Relaxed structures: In0.5Al0.5As0.5625P0.4375/In0.5Al0.5As on In0.5Al0.5As0.5625P0.4375(001)

Each layer is strained to the substrate's lattice, and an alloy is one quasirandom cell.

Bulk In0.5Al0.5As, strained in its (001) plane (In0.5Al0.5As), relaxed in r2SCAN+rVV10:
{"group": "C2", "cell": {"a": 11.576, "b": 11.576, "c": 11.904, "beta": 90.0}, "sites": [["Al", "4c", 0.121, 0.625, 0.8706], ["Al", "4c", 0.1213, 0.625, 0.3793], ["Al", "4c", 0.125, 0.379, 0.6203], ["Al", "4c", 0.125, 0.871, 0.621], ["As", "2a", 0, 0.2497, 0], ["As", "2a", 0, 0.7362, 0], ["As", "2b", 0, 0.263, 0.5], ["As", "2b", 0, 0.7497, 0.5], ["As", "4c", 0.0066, 0.9936, 0.7401], ["As", "4c", 0.0068, 0.507, 0.7403], ["As", "4c", 0.2366, 0.7505, 0.7498], ["As", "4c", 0.2431, 0.4931, 0.4907], ["As", "4c", 0.2435, 0.5063, 0.9903], ["As", "4c", 0.25, 0.7502, 0.2693], ["In", "4c", 0.1249, 0.8706, 0.1294], ["In", "4c", 0.1249, 0.3794, 0.1296], ["In", "4c", 0.1295, 0.1251, 0.3795], ["In", "4c", 0.1297, 0.125, 0.8705]]}

A superlattice of the two layers (22 Al, 37 As, 26 In and 11 P atoms), relaxed in r2SCAN:
96
Lattice="8.1855 0 0 0 8.1855 0 0 0 35.1591" pbc="T T T"
In 0.056 4.155 0.74
In 0.017 8.141 0.702
Al 4.084 8.151 0.688
In 4.045 4.135 0.794
As 6.033 8.172 2.143
As 2.161 8.059 2.206
As 6.161 4.1 2.273
P 2.033 4.215 2.332
In 2.052 2.052 3.683
Al 2.072 6.125 3.731
In 6.14 2.005 3.77
In 6.106 6.174 3.802
P 0.125 6.235 5.096
P 0.026 1.956 5.207
P 3.96 6.121 5.205
As 4.071 2.068 5.341
Al 4.047 8.102 6.538
Al 0.051 8.156 6.481
In 0.039 4.128 6.564
Al 4.058 4.184 6.619
As 6.157 8.057 7.808
P 6.044 4.215 7.921
As 2.032 8.171 7.936
P 2.148 4.111 8.036
Al 2.078 2.064 9.278
In 6.093 2.052 9.282
Al 2.027 6.124 9.32
Al 6.161 6.121 9.315
P 0.008 6.115 10.573
As 0.108 2.072 10.686
As 4.086 6.243 10.682
As 3.966 1.946 10.809
In 0.047 8.107 12.149
In 4.013 4.137 12.225
In 0.085 4.178 12.211
Al 4.047 8.143 12.23
As 6.064 8.163 13.599
As 6.143 4.102 13.673
P 2.05 4.217 13.818
As 2.122 8.056 13.752
In 6.157 2.026 15.194
In 2.032 2.075 15.191
Al 2.065 6.097 15.246
In 6.109 6.145 15.243
P 0.095 6.059 16.588
P 8.179 2.122 16.699
P 3.987 6.135 16.683
As 4.102 2.037 16.787
Al 8.184 4.124 17.972
Al 4.088 4.162 18.036
Al 4.079 8.105 18.045
In 0.008 8.149 18.061
As 2.03 4.102 19.352
As 6.15 4.213 19.389
As 6.023 8.069 19.523
As 2.16 8.175 19.51
In 6.101 2.088 20.941
In 2.087 2.097 21.006
In 2.073 6.087 21.029
Al 6.114 6.099 20.961
As 8.061 6.132 22.414
As 8.17 2.044 22.51
As 4.223 6.018 22.514
As 4.114 2.153 22.629
Al 4.132 4.123 24.048
In 4.134 8.145 24.043
In 8.139 4.119 24.057
In 8.139 8.149 24.052
As 2.153 4.207 25.471
As 6.022 4.094 25.595
As 2.045 8.08 25.592
As 6.136 0.002 25.714
In 2.085 2.088 27.009
Al 6.107 2.084 27.011
Al 2.08 6.104 27.004
Al 6.109 6.105 27.008
As 8.183 6.01 28.324
As 8.077 2.171 28.434
As 4.099 6.135 28.436
As 4.212 2.052 28.544
In 8.134 8.152 29.826
Al 4.128 4.123 29.867
Al 8.145 4.127 29.888
Al 4.136 8.157 29.857
As 2.138 0.009 31.218
As 2.058 4.095 31.172
As 6.119 4.204 31.321
As 6.038 8.087 31.387
In 2.086 2.059 32.795
In 2.094 6.138 32.786
Al 6.102 6.131 32.843
In 6.102 2.069 32.859
As 8.11 6.133 34.218
As 0.032 2.068 34.362
As 4.179 6.206 34.358
As 4.061 1.984 34.482
